Relaxed crystal structures

NaY(CO3)2 (R-3), relaxed in HSE06:
{"group": "R-3", "cell": {"a": 5.015, "c": 16.935}, "sites": [["Na", "3a", 0, 0, 0], ["Y", "3b", 0, 0, 0.5], ["C", "6c", 0, 0, 0.2451], ["O", "18f", 0.2449, -0.0192, 0.2449]]}

MgCd(CO3)2 (R-3), relaxed in HSE06:
{"group": "R-3", "cell": {"a": 4.784, "c": 15.736}, "sites": [["Cd", "3a", 0, 0, 0], ["Mg", "3b", 0, 0, 0.5], ["C", "6c", 0, 0, 0.2447], ["O", "18f", 0.2526, -0.0275, 0.2451]]}

LaYO2(C2O4) (Fmm2), relaxed in HSE06:
{"group": "Fmm2", "cell": {"a": 5.614, "b": 5.861, "c": 16.712}, "sites": [["La", "4a", 0, 0, 0.6854], ["Y", "4a", 0, 0, 0.3201], ["C", "4a", 0, 0, 0.0439], ["C", "4a", 0, 0, 0.9506], ["O", "8b", 0.25, 0.25, 0.2582], ["O", "8d", 0.1963, 0, 0.0783], ["O", "8d", 0.198, 0, 0.9169]]}

LiAl(CO3)2 (C2/c), relaxed in HSE06:
{"group": "C2/c", "cell": {"a": 7.887, "b": 4.531, "c": 10.999, "beta": 113.15}, "sites": [["Al", "4a", 0, 0, 0], ["Li", "4e", 0, 0.5136, 0.25], ["C", "8f", 0.2271, 0.4996, 0.1082], ["O", "8f", 0.2087, 0.7786, 0.1084], ["O", "8f", 0.376, 0.3856, 0.1102], ["O", "8f", 0.0974, 0.3332, 0.111]]}

LiAl(CO3)2 (I-42d), relaxed in HSE06:
{"group": "I-42d", "cell": {"a": 7.064, "c": 9.85}, "sites": [["Al", "4a", 0, 0, 0], ["Li", "4b", 0, 0, 0.5], ["C", "8d", 0.269, 0.25, 0.125], ["O", "8d", 0.4441, 0.25, 0.125], ["O", "16e", 0.1753, 0.0962, 0.1017]]}
